Relaxed structures from a DFT study of an O vacancy near the interface of amorphous HfO2 on amorphous InGa3Zn2O8

They can include metastable forms and reference structures, such as a clean host or a free molecule. Learned potentials proposed many of the starting structures, and made any amorphous part.

A reaction's end (Ga30HHf40In10O159Zn20, charge +1), relaxed in r2SCAN:
260
Lattice="11 0 0 0 11 0 0 0 25.96" pbc="T T T"
O 8.19 1.938 0.076
H 7.99 2.951 0.08
O 6.29 8.386 0.093
Ga 0.892 4.868 0.183
O 0.722 1.391 0.447
Ga 1.818 9.323 0.579
O 4.305 10.97 0.638
O 4.497 5.731 0.724
O 0.478 8.078 0.845
O 3.463 8.435 0.901
Zn 4.76 1.865 1.008
O 10.274 5.84 0.985
O 7.789 10.263 1.11
In 9.975 2.497 1.298
O 7.248 5.711 1.518
Zn 7.294 0.975 1.749
O 1.832 5.503 1.683
Zn 7.013 7.695 1.76
In 9.758 9.821 1.828
O 1.065 10.361 1.945
Zn 5.716 4.579 2.025
Ga 4.544 9.747 2.076
Ga 1.499 1.254 2.199
O 3.216 2.015 2.236
O 6.205 2.623 2.165
Ga 0.521 6.766 2.28
O 8.904 7.854 2.279
O 9.403 0.869 2.501
O 0.695 3.047 2.507
Ga 8.89 5.567 2.495
In 3.477 6.757 2.456
O 8.943 3.705 2.662
Zn 2.676 3.831 2.773
O 5.267 8.037 2.847
O 5.807 0.021 2.982
O 1.731 7.847 3.143
O 4.28 4.917 3.379
O 3.376 10.138 3.461
O 10.561 5.844 3.587
Zn 7.551 2.855 3.672
Ga 1.526 9.644 3.737
Zn 4.114 0.963 3.758
Ga 0.203 4.135 3.981
O 10.305 9.611 3.966
O 1.204 0.718 4.088
O 8.077 6.07 4.19
In 10.11 0.782 4.533
In 9.045 7.931 4.461
Ga 6.766 10.634 4.487
O 1.938 4.372 4.605
Ga 5.448 7.869 4.722
O 7.098 8.873 4.733
O 8.033 0.976 4.936
O 3.51 6.944 4.867
O 10.297 2.966 5.069
O 6.593 3.557 5.119
Ga 3.539 5.099 5.188
O 3.68 1.976 5.271
Ga 7.217 5.193 5.534
O 1.631 9.313 5.595
O 5.884 6.418 5.734
O 5.871 0.255 5.973
In 1.917 1.225 6.045
Ga 2.783 8.04 6.146
Zn 5.057 2.891 6.198
O 9.743 7.878 6.424
O 4.595 8.696 6.364
O 10.827 0.312 6.554
Zn 0.016 9.298 6.678
Ga 7.471 1.111 6.776
Ga 10.461 3.387 6.845
O 4.095 4.533 6.862
Ga 4.762 10.384 7.129
O 7.967 5.186 7.243
O 1.067 2.626 7.344
O 10.557 5.141 7.308
O 3.048 0.009 7.409
Zn 5.677 7.236 7.428
O 6.325 2.322 7.58
O 9.098 2.3 7.58
Ga 9.135 6.617 7.618
O 2.053 7.438 7.718
O 8.333 10.745 7.772
Ga 9.949 0.61 8.221
O 7.425 7.644 8.235
Zn 0.949 5.887 8.286
O 5.805 10.417 8.621
In 7.704 3.612 8.67
O 0.395 9.838 8.656
Ga 4.225 4.671 8.795
O 4.563 6.657 8.895
Ga 7.462 9.421 8.856
Ga 2.207 10.338 8.916
Zn 1.792 2.66 9.042
Zn 5.487 1.533 9.189
O 3.791 2.87 9.157
O 10.217 6.918 9.203
Ga 2.87 7.396 9.459
O 6.033 4.627 9.595
O 2.384 5.473 9.607
O 3.484 9.183 9.575
O 1.97 0.776 9.992
Ga 10.727 8.708 10.016
O 9.93 1.014 10.05
O 7.197 2.054 10.085
O 8.954 9.346 10.129
In 6.347 6.649 10.195
O 8.879 4.172 10.435
O 6.437 8.837 10.487
O 1.351 7.864 10.597
Ga 9.572 5.883 10.669
Ga 4.88 9.893 10.684
O 4.868 0.714 10.8
O 1.143 3.151 10.774
Ga 8.32 0.933 11.012
Zn 0.509 0.468 11.167
In 3.343 2.006 11.215
O 8.17 6.871 11.191
Ga 1.856 4.82 11.417
Zn 7.226 3.479 11.543
O 3.553 4.038 11.688
O 10.989 5.342 11.682
Ga 7.965 8.812 11.689
O 5.088 6.704 11.864
O 0.089 9.627 11.855
In 10.276 3.151 12.007
O 7.708 10.687 12.216
O 4.516 9.381 12.396
O 8.356 2.11 12.501
Ga 4.748 5.081 12.514
Ga 1.146 8.07 12.489
O 10.993 1.31 12.848
O 2.113 6.351 12.816
O 2.83 0.967 12.942
O 6.242 4.133 12.976
Zn 5.694 8.072 13.195
O 1.296 3.758 13.339
O 10.593 7.439 13.398
O 7.594 8.258 13.381
Zn 10.354 10.415 13.466
Zn 3.463 10.239 13.639
O 9.708 4.214 13.792
Hf 0.242 5.549 13.856
Hf 7.417 0.82 14.078
Hf 1.584 1.986 14.097
O 2.113 8.642 14.06
O 4.285 5.258 14.356
Zn 8.928 7.489 14.528
O 5.734 2.03 14.691
Hf 3.174 6.937 14.697
O 8.902 10.683 14.746
Hf 5.702 4.019 15.033
O 4.91 7.96 14.97
O 0.476 10.743 15.068
O 8.485 2.151 15.333
O 6.109 10.627 15.275
O 1.649 5.692 15.355
O 3.064 2.499 15.492
O 3.28 10.611 15.535
O 7.285 5.083 15.585
O 10.053 5.982 15.599
O 0.458 2.131 15.787
Hf 9.095 4.125 15.771
Hf 9.934 0.847 16.112
Hf 4.598 1.007 16.099
O 7.938 7.909 16.145
Hf 1.564 9.461 16.14
Hf 6.152 8.871 16.418
O 2.694 7.673 16.601
O 10.982 8.125 16.71
O 5.39 3.925 17.023
O 10.936 4.116 17.011
Hf 0.67 6.22 17.06
Hf 1.828 2.994 17.151
O 5.461 7.181 17.545
O 10.071 10.396 17.531
O 5.923 1.199 17.622
O 8.424 4.273 17.693
Hf 9.117 8.501 17.73
Hf 6.825 5.624 17.787
O 9.497 1.835 17.904
O 3.465 1.857 17.885
O 4.923 9.704 17.944
O 7.465 9.696 17.914
O 2.112 10.106 17.898
O 2.16 4.827 18.011
Hf 3.674 8.071 18.427
O 1.01 1.83 18.608
O 8.224 6.844 18.657
Hf 5.251 2.841 18.797
Hf 10.043 3.651 18.859
O 10.743 5.758 18.885
O 1.641 7.51 18.978
Hf 6.364 10.919 19.21
Hf 10.016 0.424 19.274
Hf 2.626 0.501 19.306
O 6.031 4.771 19.402
O 10.119 8.43 19.54
O 3.816 6.452 19.673
O 6.893 2.102 19.794
Hf 1.763 5.618 19.914
O 4.584 0.926 20.002
O 3.224 9.41 20.098
O 8.315 10.793 20.138
O 8.816 4.527 20.208
O 0.726 10.789 20.18
O 0.68 3.914 20.345
O 4.116 3.438 20.401
Hf 9.454 6.502 20.404
O 9.76 2.1 20.53
Hf 0.961 8.767 20.489
O 6.108 9.722 20.943
O 2.304 1.584 21.148
Hf 4.725 5.303 21.149
Hf 7.663 3.234 21.25
O 0.404 6.804 21.258
O 8.024 7.647 21.298
Hf 0.508 2.304 21.527
O 2.642 5.58 21.745
Hf 8.063 9.585 21.796
O 6.629 4.852 21.944
Hf 4.35 9.028 21.868
O 10.214 9.46 21.925
Hf 4.138 1.986 21.957
O 5.273 7.147 22.017
O 2.267 8.456 22.168
O 6.181 2.106 22.425
O 9.161 5.668 22.401
O 4.215 10.95 22.541
O 4.233 3.941 22.885
Hf 7.221 6.595 22.924
O 8.56 2.912 23.108
O 0.409 3.486 23.131
Hf 1.628 6.772 23.062
O 0.361 0.939 23.261
O 7.189 8.598 23.486
O 8.605 10.751 23.499
Hf 10.614 10.127 23.718
Hf 9.673 4.461 23.88
O 3.101 1.688 24.002
O 0.302 8.19 23.962
O 4.319 8.924 24.036
Hf 6.913 2.185 24.275
O 3.114 6.372 24.392
O 0.338 5.801 24.528
O 5.822 5.924 24.468
Hf 3.847 10.838 24.568
O 6.149 0.347 24.706
Hf 1.236 2.189 24.667
O 8.542 6.396 24.689
Hf 4.119 4.495 24.755
O 1.904 10.262 24.967
Hf 7.45 9.846 25.107
Hf 4.676 7.412 25.348
O 5.326 2.944 25.369
O 2.313 3.833 25.434
Hf 10.171 7.346 25.404
O 9.545 9.35 25.445
O 10.635 3.533 25.564
Zn 7.392 4.96 25.623

A reaction's end (Ga30HHf40In10O159Zn20, charge +1), relaxed in r2SCAN:
260
Lattice="11 0 0 0 11 0 0 0 25.96" pbc="T T T"
H 6.259 3.149 0.083
Ga 0.9 4.868 0.141
O 6.049 8.492 0.24
O 0.69 1.393 0.408
Ga 1.754 9.39 0.541
O 4.182 10.964 0.667
O 4.449 5.726 0.757
O 0.352 8.171 0.833
O 10.25 5.875 0.899
O 3.332 8.428 0.923
In 9.829 2.542 1.143
O 7.798 10.124 1.131
Zn 4.734 1.776 1.151
O 7.231 5.729 1.478
Zn 7.353 0.941 1.568
O 1.779 5.536 1.656
Zn 6.98 7.726 1.788
In 9.784 9.82 1.806
O 1.051 10.391 1.95
Zn 5.681 4.642 2.045
O 6.246 2.65 2.073
Ga 4.511 9.714 2.058
Ga 1.404 1.295 2.175
Ga 0.444 6.791 2.232
O 3.146 2.013 2.271
O 8.88 7.809 2.312
O 9.383 0.897 2.432
O 0.612 3.067 2.417
Ga 8.841 5.611 2.512
In 3.393 6.762 2.512
O 8.932 3.739 2.633
Zn 2.612 3.84 2.746
O 5.759 0.041 2.907
O 5.202 8.008 2.865
O 1.635 7.852 3.141
O 4.224 4.901 3.385
O 10.515 5.844 3.544
O 3.359 10.083 3.485
Zn 7.526 2.853 3.615
Ga 1.489 9.651 3.735
Zn 4.003 0.909 3.788
Ga 0.115 4.114 3.905
O 10.261 9.633 3.952
O 1.165 0.733 4.083
O 8.03 6.075 4.208
Ga 6.715 10.657 4.414
In 10.063 0.795 4.489
In 8.996 7.953 4.468
O 1.857 4.345 4.569
Ga 5.41 7.874 4.731
O 7.047 8.894 4.696
O 7.991 0.976 4.899
O 3.43 6.91 4.872
O 10.246 2.961 5.043
O 6.558 3.545 5.079
Ga 3.45 5.062 5.187
O 3.632 1.967 5.284
Ga 7.164 5.181 5.53
O 1.583 9.31 5.595
O 5.841 6.42 5.738
O 5.829 0.242 5.931
In 1.861 1.224 6.051
Ga 2.728 8.027 6.144
Zn 5.029 2.885 6.176
O 9.695 7.885 6.427
O 4.545 8.682 6.355
O 10.782 0.315 6.545
Ga 7.423 1.091 6.74
Zn 10.97 9.305 6.68
Ga 10.422 3.395 6.815
O 4.049 4.516 6.855
Ga 4.727 10.378 7.101
O 7.926 5.173 7.235
O 1.022 2.636 7.343
O 10.521 5.145 7.29
O 3.014 -0.001 7.399
Zn 5.633 7.227 7.434
O 6.291 2.304 7.564
O 9.062 2.306 7.559
Ga 9.101 6.602 7.611
O 2.021 7.416 7.723
O 8.292 10.743 7.759
Ga 9.899 0.629 8.2
O 7.389 7.63 8.238
Zn 0.913 5.867 8.289
O 5.769 10.396 8.597
In 7.672 3.597 8.661
O 0.377 9.807 8.653
Ga 4.194 4.655 8.793
Ga 7.432 9.412 8.849
O 4.532 6.641 8.905
Ga 2.182 10.323 8.906
Zn 1.758 2.652 9.039
Zn 5.455 1.515 9.179
O 3.76 2.856 9.157
O 10.186 6.896 9.205
Ga 2.835 7.377 9.461
O 6.008 4.614 9.591
O 2.353 5.452 9.612
O 3.448 9.163 9.58
O 1.937 0.762 9.981
O 9.897 1.002 10.033
Ga 10.703 8.683 10.01
O 7.163 2.043 10.084
O 8.932 9.333 10.124
In 6.325 6.636 10.197
O 8.856 4.16 10.432
O 6.415 8.832 10.488
O 1.318 7.829 10.609
Ga 9.552 5.868 10.68
Ga 4.848 9.873 10.681
O 4.832 0.693 10.788
O 1.133 3.134 10.783
Ga 8.297 0.93 11.011
Zn 0.47 0.441 11.144
In 3.305 1.988 11.214
O 8.15 6.863 11.2
Ga 1.846 4.798 11.43
Zn 7.21 3.478 11.533
O 3.55 4.018 11.699
O 10.962 5.312 11.707
Ga 7.947 8.809 11.691
O 5.081 6.672 11.879
O 0.07 9.598 11.87
In 10.258 3.147 12.029
O 7.698 10.683 12.22
O 4.491 9.348 12.391
O 8.341 2.11 12.502
Ga 4.745 5.049 12.542
Ga 1.127 8.039 12.502
O 10.968 1.289 12.827
O 2.108 6.321 12.828
O 2.806 0.94 12.941
O 6.271 4.141 12.995
Zn 5.688 8.053 13.185
O 1.294 3.721 13.344
O 10.588 7.397 13.432
O 7.588 8.256 13.393
Zn 10.368 10.413 13.476
Zn 3.442 10.218 13.629
O 9.72 4.179 13.856
Hf 0.256 5.51 13.89
Hf 7.422 0.818 14.086
Hf 1.545 1.935 14.107
O 2.098 8.611 14.075
O 4.322 5.231 14.395
Zn 8.93 7.46 14.524
O 5.728 2.038 14.723
Hf 3.191 6.915 14.707
O 8.924 10.68 14.746
O 4.938 7.928 14.976
Hf 5.787 4.028 15.057
O 0.542 10.811 15.07
O 6.126 10.616 15.243
O 8.461 2.133 15.364
O 1.684 5.66 15.376
O 3.012 2.404 15.517
O 3.302 10.556 15.532
O 7.384 5.051 15.645
O 10.113 5.926 15.657
O 0.366 2.228 15.762
Hf 9.185 4.058 15.858
Hf 9.944 0.847 16.12
Hf 4.608 0.964 16.106
O 7.992 7.858 16.167
Hf 1.582 9.458 16.153
Hf 6.202 8.862 16.385
O 2.728 7.667 16.605
O 0.017 8.103 16.724
O 5.438 4.01 17.061
O 10.991 4.11 17.126
Hf 0.713 6.198 17.086
Hf 1.84 2.969 17.166
O 10.159 10.384 17.515
O 5.986 1.244 17.575
O 5.534 7.213 17.574
Hf 9.169 8.497 17.739
O 8.483 4.292 17.8
Hf 6.892 5.636 17.815
O 7.532 9.716 17.849
O 9.556 1.846 17.907
O 3.528 1.865 17.894
O 4.961 9.752 17.85
O 2.174 10.052 17.921
O 2.226 4.81 18.012
Hf 3.738 8.091 18.414
O 1.085 1.728 18.579
O 8.289 6.865 18.716
Hf 5.311 2.848 18.783
O 10.794 5.782 18.945
Hf 10.085 3.665 18.956
O 1.709 7.51 18.99
Hf 6.449 10.957 19.147
Hf 10.123 0.423 19.263
Hf 2.739 0.471 19.309
O 6.182 4.748 19.48
O 3.884 6.426 19.638
O 10.176 8.469 19.576
O 6.969 2.143 19.762
Hf 1.832 5.609 19.903
O 4.69 0.93 19.97
O 3.326 9.409 20.091
O 8.379 10.821 20.093
O 0.815 10.782 20.233
O 0.809 3.876 20.307
O 4.237 3.428 20.437
O 8.984 4.574 20.443
O 9.915 2.079 20.486
Hf 9.503 6.582 20.478
Hf 1.054 8.768 20.477
O 6.139 9.712 20.78
O 2.448 1.542 21.142
Hf 7.569 3.347 21.249
Hf 4.77 5.324 21.158
O 0.451 6.81 21.286
O 8.042 7.695 21.333
Hf 0.652 2.253 21.497
O 2.708 5.583 21.735
Hf 8.05 9.634 21.743
Hf 4.463 9.043 21.877
Hf 4.264 1.989 21.998
O 6.663 4.955 22.026
O 5.274 7.15 22.004
O 10.174 9.51 22.025
O 2.332 8.458 22.128
O 6.299 2.059 22.437
O 4.351 10.951 22.552
O 9.171 5.943 22.734
O 4.305 3.928 22.915
O 8.694 2.901 22.967
Hf 7.165 6.74 23.029
Hf 1.688 6.784 23.048
O 0.637 3.491 23.071
O 0.408 0.99 23.239
O 6.841 8.846 23.253
O 8.499 10.909 23.513
Hf 9.841 4.366 23.717
Hf 10.791 10.145 23.773
O 3.242 1.688 24.041
O 0.426 8.209 23.982
O 4.187 8.869 24.049
Hf 7.424 1.535 24.076
O 3.102 6.289 24.409
O 0.345 5.812 24.487
O 5.794 6.015 24.511
Hf 3.967 10.812 24.575
Hf 1.344 2.162 24.676
O 6.132 0.117 24.764
Hf 4.174 4.502 24.771
O 8.209 7.492 24.873
O 1.861 10.328 24.915
Hf 7.513 9.519 25.145
Hf 10.167 7.362 25.325
Hf 4.557 7.412 25.418
O 9.685 9.545 25.396
O 5.465 2.97 25.504
O 10.701 3.518 25.46
O 2.373 3.822 25.465
Zn 7.766 5.232 25.574
O 8.188 1.865 25.885

A reaction's end (Ga30HHf40In10O159Zn20, charge +1), relaxed in r2SCAN:
260
Lattice="11 0 0 0 11 0 0 0 25.96" pbc="T T T"
O 6.338 8.32 0.003
Ga 0.856 4.829 0.222
O 0.646 1.344 0.383
Ga 1.819 9.309 0.56
O 4.296 10.973 0.643
O 4.506 5.712 0.72
O 0.586 7.965 0.767
O 3.48 8.437 0.895
Zn 4.757 1.868 1.011
O 10.269 5.811 0.973
In 9.771 2.424 1.144
O 7.673 9.997 1.288
O 7.204 5.803 1.628
Zn 7.273 0.874 1.709
O 1.834 5.474 1.703
Zn 7.074 7.905 1.789
In 9.753 9.816 1.845
O 1.01 10.331 1.914
Ga 1.408 1.27 2.142
O 6.204 2.613 2.142
Zn 5.713 4.569 2.087
Ga 4.513 9.759 2.086
O 3.154 2.009 2.187
Ga 0.508 6.746 2.278
O 9.019 7.791 2.302
O 0.588 3.021 2.398
O 9.333 0.843 2.486
Ga 8.888 5.57 2.522
In 3.467 6.755 2.459
O 8.878 3.693 2.572
Zn 2.651 3.821 2.726
O 5.246 8.058 2.849
O 5.762 0.046 2.986
O 1.702 7.849 3.137
O 4.252 4.903 3.378
O 3.328 10.149 3.447
Zn 7.538 2.833 3.648
O 10.571 5.79 3.575
Zn 4.05 0.98 3.725
Ga 1.488 9.648 3.728
Ga 0.18 4.068 3.91
O 10.3 9.624 3.984
O 1.169 0.732 4.053
O 8.119 6.057 4.237
In 10.082 0.788 4.521
In 9.059 7.929 4.482
Ga 6.745 10.644 4.472
O 1.913 4.281 4.569
Ga 5.452 7.873 4.713
O 7.105 8.879 4.681
O 8.011 0.983 4.929
O 3.473 6.909 4.862
O 10.252 2.957 5.041
O 6.577 3.558 5.093
Ga 3.484 5.061 5.173
O 3.67 1.961 5.269
Ga 7.206 5.184 5.54
O 1.621 9.318 5.587
O 5.886 6.428 5.723
O 5.867 0.239 5.974
In 1.897 1.22 6.027
Ga 2.765 8.03 6.127
Zn 5.05 2.887 6.183
O 4.58 8.692 6.336
O 9.742 7.885 6.442
O 10.817 0.317 6.547
Zn 0.017 9.304 6.686
Ga 7.456 1.104 6.772
Ga 10.447 3.392 6.816
O 4.077 4.525 6.845
Ga 4.745 10.376 7.12
O 1.054 2.634 7.322
O 10.542 5.142 7.295
O 7.948 5.182 7.252
O 3.034 0.006 7.399
Zn 5.663 7.231 7.42
O 6.313 2.321 7.573
O 9.089 2.304 7.569
Ga 9.122 6.611 7.62
O 2.039 7.439 7.708
O 8.325 10.747 7.771
Ga 9.938 0.619 8.214
O 7.413 7.643 8.229
Zn 0.933 5.887 8.277
O 5.791 10.407 8.613
In 7.696 3.606 8.672
O 0.389 9.836 8.656
Ga 4.213 4.668 8.783
O 4.551 6.657 8.886
Ga 7.452 9.419 8.853
Ga 2.2 10.34 8.911
Zn 1.775 2.662 9.027
O 3.775 2.87 9.148
Zn 5.472 1.534 9.181
O 10.209 6.91 9.203
Ga 2.857 7.396 9.448
O 6.02 4.627 9.584
O 2.372 5.473 9.596
O 3.473 9.181 9.571
O 1.955 0.78 9.983
O 9.92 1.015 10.045
Ga 10.72 8.704 10.014
O 7.184 2.05 10.085
O 8.948 9.343 10.127
In 6.337 6.647 10.189
O 8.872 4.168 10.438
O 6.432 8.837 10.484
O 1.343 7.858 10.595
Ga 9.565 5.879 10.672
Ga 4.872 9.891 10.68
O 4.846 0.713 10.785
O 1.143 3.152 10.768
Ga 8.314 0.933 11.013
Zn 0.497 0.465 11.16
In 3.325 2.01 11.208
O 8.161 6.868 11.187
Ga 1.853 4.824 11.407
Zn 7.227 3.477 11.545
O 3.55 4.043 11.681
O 10.986 5.338 11.684
Ga 7.959 8.812 11.688
O 5.088 6.703 11.865
O 0.087 9.625 11.856
In 10.278 3.15 12.013
O 7.703 10.687 12.218
O 4.517 9.382 12.395
O 8.358 2.11 12.502
Ga 4.744 5.08 12.516
Ga 1.146 8.069 12.49
O 10.998 1.309 12.846
O 2.113 6.35 12.814
O 2.835 0.973 12.945
O 6.24 4.132 12.974
Zn 5.696 8.073 13.194
O 1.298 3.751 13.343
O 10.596 7.436 13.401
O 7.596 8.257 13.381
Zn 10.365 10.417 13.471
Zn 3.469 10.245 13.641
O 9.713 4.213 13.799
Hf 0.25 5.546 13.86
Hf 7.424 0.82 14.084
Hf 1.585 1.98 14.107
O 2.117 8.644 14.06
O 4.291 5.259 14.36
Zn 8.932 7.489 14.528
O 5.741 2.034 14.701
Hf 3.182 6.943 14.698
O 8.915 10.685 14.749
Hf 5.716 4.025 15.034
O 4.92 7.963 14.973
O 0.496 10.758 15.07
O 8.491 2.151 15.34
O 6.122 10.63 15.281
O 1.659 5.695 15.357
O 3.063 2.49 15.507
O 3.297 10.61 15.538
O 7.302 5.085 15.584
O 10.066 5.979 15.606
O 0.455 2.144 15.797
Hf 9.11 4.123 15.781
Hf 9.942 0.851 16.119
Hf 4.61 1.01 16.111
O 7.95 7.913 16.149
Hf 1.576 9.468 16.147
Hf 6.164 8.876 16.423
O 2.705 7.68 16.602
O 10.995 8.127 16.711
O 5.407 3.929 17.025
O 10.947 4.119 17.03
Hf 0.681 6.221 17.063
Hf 1.834 2.995 17.166
O 5.469 7.187 17.546
O 10.094 10.399 17.535
O 5.945 1.202 17.63
O 8.429 4.276 17.701
Hf 9.132 8.506 17.733
Hf 6.835 5.632 17.788
O 9.51 1.836 17.915
O 3.486 1.869 17.902
O 7.481 9.699 17.918
O 2.134 10.108 17.904
O 2.177 4.835 18.014
O 4.939 9.709 17.951
Hf 3.686 8.079 18.429
O 1.028 1.822 18.621
O 8.238 6.849 18.659
Hf 5.279 2.846 18.801
Hf 10.038 3.653 18.875
O 10.751 5.765 18.89
O 1.654 7.517 18.98
Hf 6.388 10.924 19.224
Hf 10.045 0.425 19.281
Hf 2.66 0.501 19.32
O 6.035 4.793 19.402
O 10.135 8.441 19.547
O 3.834 6.472 19.695
O 6.914 2.109 19.81
Hf 1.778 5.629 19.915
O 4.62 0.92 20.009
O 3.24 9.413 20.105
O 8.339 10.801 20.144
O 8.82 4.519 20.232
O 0.759 10.799 20.194
O 0.701 3.921 20.332
O 4.172 3.431 20.426
Hf 9.468 6.503 20.4
O 9.79 2.097 20.541
Hf 0.975 8.774 20.501
O 6.134 9.729 20.969
O 2.359 1.597 21.15
Hf 4.747 5.304 21.158
Hf 7.666 3.21 21.3
O 0.424 6.804 21.258
O 8.04 7.664 21.294
Hf 0.558 2.303 21.505
O 2.657 5.572 21.747
Hf 8.102 9.601 21.811
Hf 4.365 9.024 21.867
O 10.25 9.485 21.931
Hf 4.21 1.982 21.978
O 6.654 4.853 21.959
O 5.317 7.149 22.038
O 2.28 8.446 22.174
O 9.198 5.698 22.391
O 6.236 2.07 22.481
O 4.195 10.938 22.532
O 4.253 3.936 22.897
Hf 7.254 6.616 22.906
O 0.439 3.505 23.106
Hf 1.642 6.761 23.063
O 0.397 0.947 23.234
O 8.579 2.933 23.155
O 7.301 8.604 23.536
O 8.646 10.751 23.512
Hf 10.645 10.145 23.738
Hf 9.73 4.462 23.849
O 0.265 8.175 23.94
O 3.14 1.694 24.044
O 4.319 8.899 24.024
Hf 7.008 2.102 24.409
O 3.147 6.339 24.372
O 0.36 5.792 24.54
O 5.849 5.892 24.475
Hf 3.869 10.822 24.56
O 6.082 0.272 24.668
Hf 1.245 2.18 24.659
O 8.576 6.289 24.689
Hf 4.115 4.462 24.77
O 1.899 10.24 24.945
Hf 7.492 9.895 25.155
H 7.957 3.878 25.252
O 5.426 2.981 25.395
Hf 10.182 7.345 25.407
Hf 4.673 7.408 25.353
O 10.601 3.512 25.53
O 2.299 3.819 25.46
O 9.586 9.376 25.523
Zn 7.243 5.269 25.76
O 8.199 1.417 25.912
